Relaxed structures from a DFT study of these cases:
- RuO4 adsorbed on a full inhibitor layer of 1,3-dimethylimidazol-2-ylidene (bound by IMe → C5H7N2* + ½ H2; 3.8 per nm²) on bare Ru(0001)
- the reaction RuO4 → RuO3* + O* at a full inhibitor layer of 1,3-dimethylimidazol-2-ylidene (bound by IMe → C5H7N2* + ½ H2; 3.8 per nm²) on bare Ru(0001)
- RuO4 adsorbed on a full inhibitor layer of 1,3-dimethylimidazol-2-ylidene (bound by IMe → C5H7N2* + ½ H2; 3.8 per nm²), less one molecule per cell, on bare Ru(0001)
- the reaction RuO4 → RuO3* + O* at a full inhibitor layer of 1,3-dimethylimidazol-2-ylidene (bound by IMe → C5H7N2* + ½ H2; 3.8 per nm²), less one molecule per cell, on bare Ru(0001)

They can include metastable forms and reference structures, such as a clean host or a free molecule. Learned potentials proposed many of the starting structures, and made any amorphous part.

A slab (C30H42N12O4Ru101), relaxed in r2SCAN+rVV10 with the first 50 atoms held:
189
Lattice="13.485 0 0 -6.7425 11.6784 0 0 0 27.5" pbc="T T F"
Ru 0 1.557 6
Ru 2.697 1.557 6
Ru 5.394 1.557 6
Ru 8.091 1.557 6
Ru 10.788 1.557 6
Ru -1.349 3.893 6
Ru 1.348 3.893 6
Ru 4.045 3.893 6
Ru 6.742 3.893 6
Ru 9.439 3.893 6
Ru -2.697 6.229 6
Ru 0 6.229 6
Ru 2.697 6.229 6
Ru 5.394 6.229 6
Ru 8.091 6.229 6
Ru -4.046 8.564 6
Ru -1.349 8.564 6
Ru 1.348 8.564 6
Ru 4.045 8.564 6
Ru 6.742 8.564 6
Ru -5.394 10.9 6
Ru -2.697 10.9 6
Ru 0 10.9 6
Ru 2.697 10.9 6
Ru 5.394 10.9 6
Ru 1.348 0.779 8.126
Ru 4.045 0.779 8.126
Ru 6.742 0.779 8.126
Ru 9.439 0.779 8.126
Ru 12.136 0.779 8.126
Ru 0 3.114 8.126
Ru 2.697 3.114 8.126
Ru 5.394 3.114 8.126
Ru 8.091 3.114 8.126
Ru 10.788 3.114 8.126
Ru -1.349 5.45 8.126
Ru 1.348 5.45 8.126
Ru 4.045 5.45 8.126
Ru 6.742 5.45 8.126
Ru 9.439 5.45 8.126
Ru -2.697 7.786 8.126
Ru 0 7.786 8.126
Ru 2.697 7.786 8.126
Ru 5.394 7.786 8.126
Ru 8.091 7.786 8.126
Ru -4.046 10.121 8.126
Ru -1.349 10.121 8.126
Ru 1.348 10.121 8.126
Ru 4.045 10.121 8.126
Ru 6.742 10.121 8.126
Ru 2.696 1.554 10.246
Ru 5.398 1.554 10.243
Ru 8.097 1.55 10.236
Ru 10.787 1.562 10.23
Ru 1.342 3.902 10.236
Ru 4.047 3.899 10.246
Ru 6.731 3.892 10.24
Ru -2.687 6.227 10.24
Ru 2.694 6.214 10.247
Ru 5.394 6.221 10.232
Ru 8.09 6.229 10.249
Ru 4.039 8.539 10.243
Ru -4.048 8.572 10.229
Ru -1.357 8.576 10.242
Ru 6.751 8.564 10.239
Ru -5.38 10.901 10.247
Ru -2.687 10.892 10.24
Ru 5.387 10.896 10.246
Ru 0 1.564 10.253
Ru -1.332 3.877 10.251
Ru 9.455 3.9 10.252
Ru -0.001 6.202 10.253
Ru 1.342 8.562 10.269
Ru 0.013 10.899 10.27
Ru 2.681 10.899 10.255
Ru 12.172 0.715 12.292
Ru 1.404 0.798 12.259
Ru 4.043 0.803 12.27
Ru 9.463 0.777 12.331
Ru 2.712 3.12 12.269
Ru 5.364 3.117 12.263
Ru 8.117 3.149 12.268
Ru 10.784 3.083 12.27
Ru 1.34 5.42 12.293
Ru 6.751 5.433 12.27
Ru 9.43 5.44 12.279
Ru 2.696 7.733 12.27
Ru 8.13 7.749 12.301
Ru -2.634 7.79 12.296
Ru -0.041 7.782 12.299
Ru 5.391 7.807 12.306
Ru 4.044 10.093 12.262
Ru 6.756 10.117 12.268
Ru 6.743 0.864 12.359
Ru -1.389 5.354 12.401
Ru 4.072 5.454 12.442
Ru -4.06 10.109 12.408
Ru 1.417 10.059 12.415
Ru -1.304 10.214 12.386
Ru 0.037 3.04 12.48
C 12.771 0.13 14.248
C -1.636 7.753 14.154
H -0.513 7.957 14.171
H 6.811 11.012 14.318
C 9.564 0.678 14.434
C 6.523 1.105 14.39
C -1.94 5.36 14.427
H 1.576 7.276 14.414
C 8.389 7.466 14.373
C 5.168 8.081 14.401
C -4.393 9.87 14.436
C 2.045 9.963 14.438
C 0.121 2.505 14.479
H 10.913 2.823 14.492
H 8.158 3.39 14.46
C 4.376 5.704 14.464
C -1.081 10.476 14.525
H 6.499 4.014 14.617
H 9.203 6.779 14.631
H 3.798 0.499 14.703
H 2.92 3.384 14.709
H 1.277 4.905 14.655
H -2.039 8.58 14.722
H 4.371 8.794 14.653
H 10.553 0.958 14.773
H 7.498 7.028 14.827
H 6.082 8.478 14.849
H 5.187 11.391 14.809
H 8.863 1.382 14.869
H -0.375 9.727 14.878
H 2.167 1.101 14.963
N -0.213 1.277 15.012
H 4.563 2.819 14.987
N -1.847 6.599 14.969
H -2.05 10.268 14.978
N 6.098 0.046 15.112
C 7.258 3.396 15.107
N 4.864 6.825 15.08
N -4.836 8.733 15.053
N 2.563 11.066 15.053
N 6.787 2.06 15.345
C 2.935 0.446 15.372
C 3.774 3.455 15.391
C 1.63 7.643 15.447
C 10.8 3.218 15.507
N -2.268 4.589 15.514
N 4.205 4.824 15.507
N 2.032 9.031 15.464
N -4.269 10.763 15.475
N 0.502 3.222 15.595
C 0.908 4.608 15.644
H 9.757 3.157 15.809
H 0.075 5.245 15.93
H 0.65 7.519 15.915
H 7.541 3.87 16.047
H 2.369 7.058 15.997
H 11.406 2.628 16.193
C -2.063 6.612 16.326
H 3.229 0.788 16.364
C -0.052 1.247 16.378
H 3.486 3.096 16.381
H 1.707 4.719 16.377
C 5.003 6.642 16.438
C -4.987 8.908 16.412
C 2.842 10.847 16.38
C 6.109 0.305 16.465
C 6.543 1.579 16.617
C 2.51 9.565 16.639
C 0.395 2.47 16.747
C -2.335 5.332 16.672
C 4.593 5.38 16.71
C -4.629 10.187 16.679
O 8.346 5.629 16.837
H -2.06 7.521 16.903
H 13.228 0.358 16.951
H 3.242 11.623 17.011
H 5.416 7.397 17.086
H 8.162 8.11 17.055
H -0.929 11.243 17.189
H 6.692 2.204 17.486
H 2.589 8.974 17.536
H 4.614 4.816 17.627
H -2.635 4.909 17.619
H -4.593 10.734 17.605
H 0.629 2.878 17.716
Ru 7.921 5.43 18.505
O 6.869 4.064 18.618
O 7.141 6.872 19.024
O 9.39 5.144 19.352

A slab (C30H42N12O4Ru101), relaxed in r2SCAN+rVV10 with the first 50 atoms held:
189
Lattice="13.485 0 0 -6.7425 11.6784 0 0 0 27.5" pbc="T T F"
Ru 0 1.557 6
Ru 2.697 1.557 6
Ru 5.394 1.557 6
Ru 8.091 1.557 6
Ru 10.788 1.557 6
Ru -1.349 3.893 6
Ru 1.348 3.893 6
Ru 4.045 3.893 6
Ru 6.742 3.893 6
Ru 9.439 3.893 6
Ru -2.697 6.229 6
Ru 0 6.229 6
Ru 2.697 6.229 6
Ru 5.394 6.229 6
Ru 8.091 6.229 6
Ru -4.046 8.564 6
Ru -1.349 8.564 6
Ru 1.348 8.564 6
Ru 4.045 8.564 6
Ru 6.742 8.564 6
Ru -5.394 10.9 6
Ru -2.697 10.9 6
Ru 0 10.9 6
Ru 2.697 10.9 6
Ru 5.394 10.9 6
Ru 1.348 0.779 8.126
Ru 4.045 0.779 8.126
Ru 6.742 0.779 8.126
Ru 9.439 0.779 8.126
Ru 12.136 0.779 8.126
Ru 0 3.114 8.126
Ru 2.697 3.114 8.126
Ru 5.394 3.114 8.126
Ru 8.091 3.114 8.126
Ru 10.788 3.114 8.126
Ru -1.349 5.45 8.126
Ru 1.348 5.45 8.126
Ru 4.045 5.45 8.126
Ru 6.742 5.45 8.126
Ru 9.439 5.45 8.126
Ru -2.697 7.786 8.126
Ru 0 7.786 8.126
Ru 2.697 7.786 8.126
Ru 5.394 7.786 8.126
Ru 8.091 7.786 8.126
Ru -4.046 10.121 8.126
Ru -1.349 10.121 8.126
Ru 1.348 10.121 8.126
Ru 4.045 10.121 8.126
Ru 6.742 10.121 8.126
Ru 2.696 1.555 10.247
Ru 5.398 1.554 10.246
Ru 8.096 1.551 10.235
Ru 10.786 1.56 10.229
Ru 1.342 3.902 10.236
Ru 4.048 3.898 10.247
Ru 6.731 3.893 10.241
Ru -2.688 6.229 10.241
Ru 2.695 6.214 10.248
Ru 5.394 6.22 10.232
Ru 4.04 8.539 10.243
Ru -4.05 8.572 10.23
Ru -1.357 8.577 10.241
Ru 6.751 8.562 10.24
Ru -5.379 10.902 10.247
Ru -2.687 10.893 10.241
Ru 5.388 10.897 10.246
Ru 0 1.565 10.253
Ru -1.33 3.877 10.25
Ru 9.455 3.901 10.253
Ru -0.001 6.203 10.252
Ru 8.09 6.228 10.251
Ru 1.342 8.561 10.271
Ru 0.013 10.901 10.27
Ru 2.681 10.899 10.255
Ru 12.173 0.713 12.289
Ru 1.403 0.797 12.26
Ru 4.042 0.804 12.272
Ru 9.461 0.773 12.326
Ru 2.712 3.123 12.27
Ru 5.365 3.118 12.268
Ru 10.788 3.078 12.27
Ru 8.113 3.151 12.265
Ru 1.34 5.421 12.294
Ru 6.749 5.431 12.273
Ru 9.432 5.44 12.281
Ru 2.694 7.733 12.27
Ru 8.127 7.745 12.307
Ru -2.634 7.797 12.294
Ru -0.042 7.782 12.299
Ru 5.391 7.806 12.304
Ru 4.042 10.092 12.262
Ru 6.758 10.118 12.266
Ru 6.746 0.872 12.365
Ru -1.392 5.356 12.396
Ru 4.073 5.457 12.441
Ru -4.062 10.108 12.409
Ru 1.415 10.057 12.412
Ru -1.303 10.217 12.385
Ru 0.034 3.043 12.474
C 12.783 0.12 14.241
C -1.66 7.759 14.164
H -0.534 7.93 14.184
H 6.819 10.999 14.316
C 9.567 0.662 14.427
C 6.535 1.131 14.4
H 10.334 2.965 14.418
H 8.139 3.412 14.448
C -2.004 5.366 14.401
H 1.534 7.271 14.428
C 8.378 7.462 14.387
C 5.158 8.103 14.394
C -4.39 9.867 14.437
C 2.043 9.951 14.436
C 0.119 2.503 14.467
C 4.35 5.729 14.461
C -1.075 10.494 14.517
H 9.183 6.762 14.642
H 4.381 8.84 14.642
H 3.796 0.504 14.685
H 2.895 3.39 14.713
H 1.236 4.922 14.66
H -2.044 8.591 14.737
H 10.558 0.948 14.756
H 6.528 4.081 14.782
H 7.476 7.045 14.843
H 6.081 8.478 14.842
H 5.197 11.387 14.805
H 8.867 1.363 14.869
H -0.37 9.743 14.867
H 2.168 1.099 14.977
N -0.198 1.268 15
H 4.55 2.865 15.006
N -1.912 6.6 14.962
H -2.043 10.287 14.971
N 2.57 11.052 15.047
N 6.106 0.064 15.109
N 4.817 6.859 15.078
N -4.823 8.728 15.061
C 7.3 3.412 15.168
C 2.945 0.445 15.369
N 6.805 2.073 15.371
C 10.686 3.213 15.43
C 3.743 3.485 15.399
N -2.424 4.595 15.456
N 4.146 4.863 15.51
C 1.594 7.643 15.458
N 2.018 9.024 15.466
N -4.253 10.759 15.475
N 0.472 3.228 15.587
C 0.847 4.622 15.641
H 11.51 2.565 15.703
H -0.008 5.244 15.894
H 0.612 7.541 15.929
H 2.323 7.05 16.012
H 9.871 3.061 16.137
H 7.688 3.796 16.111
C -2.234 6.61 16.298
H 3.257 0.785 16.356
C -0.058 1.248 16.37
H 3.459 3.128 16.39
H 1.622 4.752 16.396
C 4.906 6.695 16.442
C -4.949 8.901 16.423
C 2.84 10.84 16.377
C 6.116 0.305 16.466
C 6.554 1.574 16.634
C -2.562 5.334 16.612
C 2.496 9.561 16.641
C 0.36 2.479 16.74
C 4.484 5.438 16.719
C -4.59 10.181 16.684
H 13.224 0.36 16.944
H -2.253 7.515 16.88
H 3.233 11.62 17.007
H 5.292 7.467 17.084
H 8.227 8.089 17.066
H -0.923 11.234 17.179
H 6.693 2.178 17.518
H 10.55 4.878 17.514
H 2.557 8.977 17.543
H 4.477 4.883 17.642
H -4.537 10.729 17.609
H 0.576 2.895 17.71
O 7.791 6.074 17.778
O 8.905 3.556 18.235
O 6.193 3.978 18.765
Ru 7.758 4.709 18.839
O 8.157 5.179 20.43

A slab (C30H42N12O4Ru101, net moment 1 μB), relaxed in r2SCAN+rVV10 with the first 50 atoms held:
189
Lattice="13.485 0 0 -6.7425 11.6784 0 0 0 27.5" pbc="T T F"
Ru 0 1.557 6
Ru 2.697 1.557 6
Ru 5.394 1.557 6
Ru 8.091 1.557 6
Ru 10.788 1.557 6
Ru -1.349 3.893 6
Ru 1.348 3.893 6
Ru 4.045 3.893 6
Ru 6.742 3.893 6
Ru 9.439 3.893 6
Ru -2.697 6.229 6
Ru 0 6.229 6
Ru 2.697 6.229 6
Ru 5.394 6.229 6
Ru 8.091 6.229 6
Ru -4.046 8.564 6
Ru -1.349 8.564 6
Ru 1.348 8.564 6
Ru 4.045 8.564 6
Ru 6.742 8.564 6
Ru -5.394 10.9 6
Ru -2.697 10.9 6
Ru 0 10.9 6
Ru 2.697 10.9 6
Ru 5.394 10.9 6
Ru 1.348 0.779 8.126
Ru 4.045 0.779 8.126
Ru 6.742 0.779 8.126
Ru 9.439 0.779 8.126
Ru 12.136 0.779 8.126
Ru 0 3.114 8.126
Ru 2.697 3.114 8.126
Ru 5.394 3.114 8.126
Ru 8.091 3.114 8.126
Ru 10.788 3.114 8.126
Ru -1.349 5.45 8.126
Ru 1.348 5.45 8.126
Ru 4.045 5.45 8.126
Ru 6.742 5.45 8.126
Ru 9.439 5.45 8.126
Ru -2.697 7.786 8.126
Ru 0 7.786 8.126
Ru 2.697 7.786 8.126
Ru 5.394 7.786 8.126
Ru 8.091 7.786 8.126
Ru -4.046 10.121 8.126
Ru -1.349 10.121 8.126
Ru 1.348 10.121 8.126
Ru 4.045 10.121 8.126
Ru 6.742 10.121 8.126
Ru 2.696 1.554 10.247
Ru 5.398 1.554 10.244
Ru 8.097 1.551 10.237
Ru 10.786 1.562 10.23
Ru 1.342 3.901 10.236
Ru 4.047 3.899 10.246
Ru 6.731 3.892 10.241
Ru -2.688 6.227 10.242
Ru 2.694 6.214 10.248
Ru 5.393 6.22 10.233
Ru 8.09 6.228 10.249
Ru 4.039 8.539 10.244
Ru -4.048 8.572 10.229
Ru -1.358 8.575 10.242
Ru 6.75 8.563 10.238
Ru -5.379 10.902 10.248
Ru -2.687 10.893 10.241
Ru 5.387 10.897 10.247
Ru 0 1.564 10.254
Ru -1.331 3.877 10.252
Ru 9.455 3.9 10.252
Ru -0.001 6.203 10.252
Ru 1.342 8.562 10.27
Ru 0.013 10.9 10.27
Ru 2.681 10.9 10.256
Ru 12.172 0.715 12.292
Ru 1.404 0.796 12.261
Ru 4.043 0.802 12.271
Ru 9.463 0.776 12.331
Ru 2.711 3.121 12.269
Ru 5.363 3.117 12.263
Ru 8.116 3.149 12.269
Ru 10.785 3.083 12.27
Ru 1.339 5.42 12.293
Ru 6.75 5.434 12.271
Ru 9.431 5.44 12.281
Ru 2.696 7.733 12.271
Ru 8.13 7.749 12.299
Ru -2.633 7.79 12.296
Ru -0.041 7.782 12.299
Ru 5.391 7.806 12.305
Ru 4.043 10.093 12.264
Ru 6.757 10.116 12.266
Ru 6.743 0.864 12.358
Ru -1.389 5.354 12.4
Ru 4.072 5.455 12.441
Ru -4.06 10.108 12.406
Ru 1.416 10.059 12.414
Ru -1.303 10.213 12.387
Ru 0.036 3.041 12.479
C 12.773 0.132 14.249
C -1.636 7.751 14.156
H -0.513 7.957 14.173
H 6.814 11.014 14.321
C 9.564 0.676 14.432
C 6.525 1.105 14.388
C -1.943 5.359 14.427
H 1.576 7.273 14.416
C 8.391 7.463 14.37
C 5.173 8.081 14.4
C -4.392 9.868 14.435
C 2.048 9.961 14.436
C 0.125 2.507 14.477
H 10.911 2.822 14.489
H 8.16 3.387 14.452
C 4.379 5.705 14.463
C -1.079 10.476 14.526
H 6.499 4.011 14.611
H 9.205 6.776 14.63
H 3.797 0.496 14.701
H 2.924 3.382 14.71
H 1.289 4.903 14.652
H -2.04 8.578 14.722
H 4.379 8.797 14.654
H 10.553 0.958 14.772
H 7.502 7.023 14.826
H 6.089 8.474 14.844
H 5.19 11.393 14.811
H 8.862 1.379 14.867
H -0.374 9.726 14.878
H 2.167 1.099 14.968
N -0.211 1.279 15.011
H 4.567 2.82 14.988
N -1.847 6.597 14.97
H -2.048 10.268 14.978
N 6.102 0.046 15.111
C 7.26 3.395 15.1
N 4.866 6.826 15.079
N -4.836 8.73 15.051
N 2.566 11.065 15.051
N 6.791 2.059 15.342
C 2.936 0.443 15.372
C 3.778 3.456 15.391
C 1.632 7.641 15.448
C 10.795 3.217 15.503
N -2.272 4.587 15.513
N 4.207 4.825 15.505
N 2.035 9.029 15.462
N -4.267 10.759 15.475
N 0.505 3.225 15.592
C 0.913 4.61 15.64
H 9.752 3.156 15.805
H 0.079 5.25 15.915
H 0.653 7.521 15.918
H 7.546 3.874 16.037
H 2.371 7.057 15.997
H 11.401 2.626 16.189
C -2.061 6.609 16.327
H 3.235 0.783 16.363
C -0.051 1.253 16.378
H 3.492 3.098 16.381
H 1.706 4.723 16.378
C 5.006 6.643 16.437
C -4.986 8.903 16.41
C 2.843 10.847 16.378
C 6.116 0.305 16.464
C 6.55 1.58 16.615
C 2.512 9.564 16.638
C 0.396 2.475 16.745
C -2.337 5.329 16.672
C 4.595 5.382 16.709
C -4.629 10.182 16.678
O 8.371 5.625 16.811
H -2.06 7.516 16.906
H 13.224 0.367 16.953
H 3.24 11.623 17.009
H 5.426 7.394 17.086
H 8.165 8.102 17.052
H -0.92 11.243 17.189
H 6.697 2.209 17.482
H 2.587 8.975 17.536
H 4.625 4.816 17.625
H -2.643 4.907 17.618
H -4.592 10.728 17.605
H 0.628 2.886 17.714
Ru 7.923 5.423 18.479
O 6.85 4.065 18.586
O 7.101 6.853 18.977
O 9.397 5.124 19.314

A slab (C30H42N12O4Ru101), relaxed in r2SCAN+rVV10 with the first 50 atoms held:
189
Lattice="13.485 0 0 -6.7425 11.6784 0 0 0 27.5" pbc="T T F"
Ru 0 1.557 6
Ru 2.697 1.557 6
Ru 5.394 1.557 6
Ru 8.091 1.557 6
Ru 10.788 1.557 6
Ru -1.349 3.893 6
Ru 1.348 3.893 6
Ru 4.045 3.893 6
Ru 6.742 3.893 6
Ru 9.439 3.893 6
Ru -2.697 6.229 6
Ru 0 6.229 6
Ru 2.697 6.229 6
Ru 5.394 6.229 6
Ru 8.091 6.229 6
Ru -4.046 8.564 6
Ru -1.349 8.564 6
Ru 1.348 8.564 6
Ru 4.045 8.564 6
Ru 6.742 8.564 6
Ru -5.394 10.9 6
Ru -2.697 10.9 6
Ru 0 10.9 6
Ru 2.697 10.9 6
Ru 5.394 10.9 6
Ru 1.348 0.779 8.126
Ru 4.045 0.779 8.126
Ru 6.742 0.779 8.126
Ru 9.439 0.779 8.126
Ru 12.136 0.779 8.126
Ru 0 3.114 8.126
Ru 2.697 3.114 8.126
Ru 5.394 3.114 8.126
Ru 8.091 3.114 8.126
Ru 10.788 3.114 8.126
Ru -1.349 5.45 8.126
Ru 1.348 5.45 8.126
Ru 4.045 5.45 8.126
Ru 6.742 5.45 8.126
Ru 9.439 5.45 8.126
Ru -2.697 7.786 8.126
Ru 0 7.786 8.126
Ru 2.697 7.786 8.126
Ru 5.394 7.786 8.126
Ru 8.091 7.786 8.126
Ru -4.046 10.121 8.126
Ru -1.349 10.121 8.126
Ru 1.348 10.121 8.126
Ru 4.045 10.121 8.126
Ru 6.742 10.121 8.126
Ru 2.692 1.552 10.249
Ru 10.807 1.566 10.233
Ru 1.344 3.911 10.234
Ru 6.733 3.88 10.219
Ru 9.454 3.88 10.238
Ru -0.002 6.218 10.243
Ru 2.684 6.211 10.243
Ru 5.386 6.233 10.213
Ru 6.761 8.547 10.214
Ru -1.354 8.575 10.238
Ru 4.051 8.555 10.215
Ru -5.391 10.898 10.228
Ru -2.689 10.9 10.239
Ru 2.68 10.886 10.235
Ru 5.39 10.91 10.234
Ru 5.407 1.549 10.272
Ru 8.09 1.546 10.261
Ru 0.001 1.568 10.255
Ru -1.337 3.882 10.274
Ru 4.047 3.877 10.25
Ru -2.689 6.216 10.26
Ru 8.089 6.224 10.251
Ru -4.06 8.563 10.256
Ru 1.332 8.568 10.263
Ru 0.018 10.916 10.275
Ru 6.737 10.04 12.24
Ru 4.069 10.141 12.231
Ru 9.495 0.74 12.287
Ru 1.378 0.781 12.257
Ru 4.044 0.817 12.275
Ru 12.216 0.776 12.338
Ru 2.702 3.1 12.274
Ru 5.383 3.113 12.301
Ru 8.045 3.083 12.331
Ru 10.859 3.057 12.311
Ru 1.321 5.455 12.293
Ru 6.651 5.495 12.338
Ru -2.633 7.794 12.292
Ru -0.016 7.778 12.273
Ru 2.726 7.779 12.263
Ru 5.307 7.77 12.277
Ru -1.314 10.189 12.321
Ru 0.064 3.112 12.443
Ru 4.003 5.396 12.413
Ru 9.438 5.557 12.354
Ru 1.407 10.087 12.431
Ru -4.053 10.191 12.399
Ru 6.777 0.83 12.483
Ru -1.346 5.406 12.456
Ru 8.105 7.792 12.481
O 9.47 3.842 13.47
O 6.767 4.051 13.764
O 8.853 6.629 13.993
C 4.191 7.991 14.112
H 3.059 8.153 14.056
H 6.432 9.549 14.101
C 7.242 8.749 14.178
C 13.098 0.423 14.303
C -2.135 7.759 14.333
H -6.283 11.402 14.289
C 9.736 0.673 14.365
C 4.203 5.599 14.449
C -4.376 10.246 14.428
C -1.093 10.286 14.399
C 0.375 2.787 14.455
C -1.921 5.345 14.525
H -1.109 8.087 14.454
C 1.909 10.111 14.5
H 4.076 0.664 14.583
H 11.496 2.678 14.61
H 1.68 5.197 14.594
H 0.98 7.587 14.605
H -0.385 9.501 14.617
C 6.685 0.848 14.655
H 10.746 0.89 14.681
H 9.091 1.462 14.734
H 4.485 8.883 14.682
H 3.363 3.101 14.767
Ru 7.508 5.566 14.759
H 6.737 7.969 14.75
H -2.795 8.463 14.833
H -2.037 10.023 14.849
H 5.6 11.613 14.932
N 0.116 1.577 15.038
N 4.3 6.849 14.981
N -5.218 9.335 14.999
N 2.627 11.13 15.044
N -2.219 6.545 15.067
H 2.559 1.307 15.216
H 8.182 3.143 15.156
N -0.614 11.401 15.159
H 5.032 2.884 15.275
C 3.364 0.604 15.412
C 4.093 3.371 15.535
N 0.797 3.551 15.52
C 1.104 4.954 15.499
H 0.191 5.546 15.504
N -3.922 10.958 15.511
C 11.167 3.066 15.569
N -2.159 4.49 15.579
N 4.224 4.797 15.555
C 1.117 7.963 15.627
N 1.745 9.26 15.583
H 10.12 2.834 15.693
N 7.01 1.537 15.819
C 7.66 2.807 16.042
H 0.152 8.004 16.14
H 1.781 7.284 16.16
H 3.873 0.855 16.341
H 6.93 3.563 16.34
O 7.085 6.111 16.319
C 0.376 1.579 16.385
H 11.743 2.622 16.381
H 1.714 5.185 16.372
C -2.611 6.479 16.376
C 4.343 6.837 16.352
C -5.245 9.421 16.372
C 2.915 10.931 16.375
H 3.747 3.039 16.514
C -0.641 11.356 16.529
C 0.799 2.828 16.695
C -2.572 5.17 16.704
C 4.297 5.533 16.718
C 2.361 9.748 16.714
C -4.424 10.449 16.698
C 6.647 0.834 16.949
H 8.374 2.69 16.86
H -2.927 7.353 16.921
H 4.463 7.737 16.929
H 3.469 11.656 16.946
H 0.25 0.696 16.988
H 7.667 8.726 16.965
H -1.048 10.51 17.058
H 1.091 3.272 17.632
H 10.632 4.648 17.602
H 2.336 9.21 17.646
H 4.404 5.064 17.681
H -4.14 10.864 17.651
H 6.837 1.224 17.934

A slab (C30H42N12O4Ru101), relaxed in r2SCAN+rVV10 with the first 50 atoms held:
189
Lattice="13.485 0 0 -6.7425 11.6784 0 0 0 27.5" pbc="T T F"
Ru 0 1.557 6
Ru 2.697 1.557 6
Ru 5.394 1.557 6
Ru 8.091 1.557 6
Ru 10.788 1.557 6
Ru -1.349 3.893 6
Ru 1.348 3.893 6
Ru 4.045 3.893 6
Ru 6.742 3.893 6
Ru 9.439 3.893 6
Ru -2.697 6.229 6
Ru 0 6.229 6
Ru 2.697 6.229 6
Ru 5.394 6.229 6
Ru 8.091 6.229 6
Ru -4.046 8.564 6
Ru -1.349 8.564 6
Ru 1.348 8.564 6
Ru 4.045 8.564 6
Ru 6.742 8.564 6
Ru -5.394 10.9 6
Ru -2.697 10.9 6
Ru 0 10.9 6
Ru 2.697 10.9 6
Ru 5.394 10.9 6
Ru 1.348 0.779 8.126
Ru 4.045 0.779 8.126
Ru 6.742 0.779 8.126
Ru 9.439 0.779 8.126
Ru 12.136 0.779 8.126
Ru 0 3.114 8.126
Ru 2.697 3.114 8.126
Ru 5.394 3.114 8.126
Ru 8.091 3.114 8.126
Ru 10.788 3.114 8.126
Ru -1.349 5.45 8.126
Ru 1.348 5.45 8.126
Ru 4.045 5.45 8.126
Ru 6.742 5.45 8.126
Ru 9.439 5.45 8.126
Ru -2.697 7.786 8.126
Ru 0 7.786 8.126
Ru 2.697 7.786 8.126
Ru 5.394 7.786 8.126
Ru 8.091 7.786 8.126
Ru -4.046 10.121 8.126
Ru -1.349 10.121 8.126
Ru 1.348 10.121 8.126
Ru 4.045 10.121 8.126
Ru 6.742 10.121 8.126
Ru 10.807 1.563 10.231
Ru 1.345 3.91 10.236
Ru 6.736 3.883 10.221
Ru 9.455 3.879 10.236
Ru -2.691 6.216 10.249
Ru 0.004 6.217 10.243
Ru 2.684 6.211 10.244
Ru 5.389 6.232 10.214
Ru 8.089 6.225 10.249
Ru 6.761 8.546 10.213
Ru -4.067 8.568 10.247
Ru -1.359 8.577 10.236
Ru 4.051 8.554 10.218
Ru -5.39 10.898 10.228
Ru -2.687 10.902 10.242
Ru 2.68 10.884 10.239
Ru 5.391 10.909 10.235
Ru 8.091 1.547 10.262
Ru 0.002 1.566 10.255
Ru 2.693 1.552 10.252
Ru 5.407 1.55 10.273
Ru -1.335 3.875 10.269
Ru 4.049 3.878 10.252
Ru 1.333 8.568 10.275
Ru 0.021 10.915 10.279
Ru 6.744 10.037 12.24
Ru 4.072 10.142 12.234
Ru 9.496 0.742 12.289
Ru 1.378 0.776 12.259
Ru 4.046 0.82 12.278
Ru 12.217 0.779 12.337
Ru 2.704 3.102 12.276
Ru 5.389 3.117 12.3
Ru 8.053 3.088 12.334
Ru 10.862 3.053 12.308
Ru 1.332 5.448 12.293
Ru 6.661 5.502 12.343
Ru 9.448 5.556 12.348
Ru -2.636 7.79 12.27
Ru -0.044 7.791 12.288
Ru 2.73 7.778 12.267
Ru 5.312 7.771 12.277
Ru -1.303 10.201 12.329
Ru -1.337 5.381 12.421
Ru 4.009 5.398 12.417
Ru 1.414 10.089 12.449
Ru -4.047 10.191 12.404
Ru 6.78 0.84 12.483
Ru 0.068 3.11 12.453
Ru 8.117 7.789 12.484
O 9.48 3.846 13.474
O 6.795 4.074 13.768
O 8.93 6.655 13.991
C 4.222 7.996 14.12
H 3.093 8.166 14.065
H 6.457 9.551 14.106
C -1.843 7.725 14.195
H -0.743 7.917 14.207
C 7.258 8.743 14.181
C 13.118 0.43 14.292
H -6.232 11.443 14.258
C 9.748 0.696 14.365
C 4.218 5.602 14.449
C -4.358 10.233 14.439
C -1.089 10.33 14.412
C 0.364 2.796 14.469
C -1.849 5.331 14.488
C 1.934 10.122 14.525
H 4.068 0.668 14.596
H 1.645 5.2 14.596
C 6.701 0.885 14.665
H 10.764 0.905 14.671
H 9.115 1.493 14.738
H 11.453 2.694 14.656
Ru 7.568 5.59 14.744
H 1.145 7.539 14.681
H -2.302 8.534 14.747
H 4.524 8.885 14.691
H -0.452 9.506 14.698
H 3.335 3.114 14.789
H 6.747 7.968 14.754
H -2.073 10.151 14.82
H 5.648 11.573 14.915
N 0.094 1.587 15.047
N -2.025 6.57 14.995
N 4.33 6.85 14.984
N -5.197 9.317 15.005
N 2.639 11.159 15.057
H 5.02 2.875 15.232
H 8.202 3.183 15.178
N -0.579 11.432 15.169
H 2.559 1.304 15.253
C 3.366 0.599 15.433
C 4.097 3.372 15.53
N 0.788 3.553 15.54
C 1.118 4.951 15.529
N -3.918 10.952 15.525
C 11.146 3.114 15.608
N -2.162 4.535 15.562
N 4.248 4.797 15.553
H 0.22 5.56 15.603
N 1.799 9.276 15.618
C 1.203 7.964 15.687
N 7.033 1.572 15.83
H 10.1 2.894 15.763
C 7.651 2.857 16.051
H 0.203 8.002 16.128
H 6.899 3.606 16.305
O 7.145 6.141 16.303
C -2.43 6.581 16.304
H 1.844 7.333 16.302
H 3.886 0.841 16.358
C 0.352 1.579 16.395
H 11.737 2.692 16.421
H 1.783 5.158 16.368
C 4.392 6.834 16.354
C -5.235 9.406 16.378
C 2.946 10.974 16.384
H 3.785 3.039 16.52
C -0.586 11.376 16.539
C 0.784 2.823 16.711
C -2.518 5.282 16.665
C 4.342 5.529 16.717
C 2.418 9.785 16.739
C -4.424 10.44 16.708
H -2.671 7.493 16.823
H 10.238 0.035 16.943
H 8.335 2.768 16.898
H 4.527 7.731 16.932
H 0.222 0.692 16.991
C 6.697 0.855 16.959
H 7.681 8.704 16.966
H -0.973 10.521 17.067
H 10.639 4.813 17.577
H 1.078 3.261 17.651
H 4.451 5.058 17.679
H 2.412 9.253 17.675
H -4.149 10.857 17.663
H 6.906 1.235 17.944
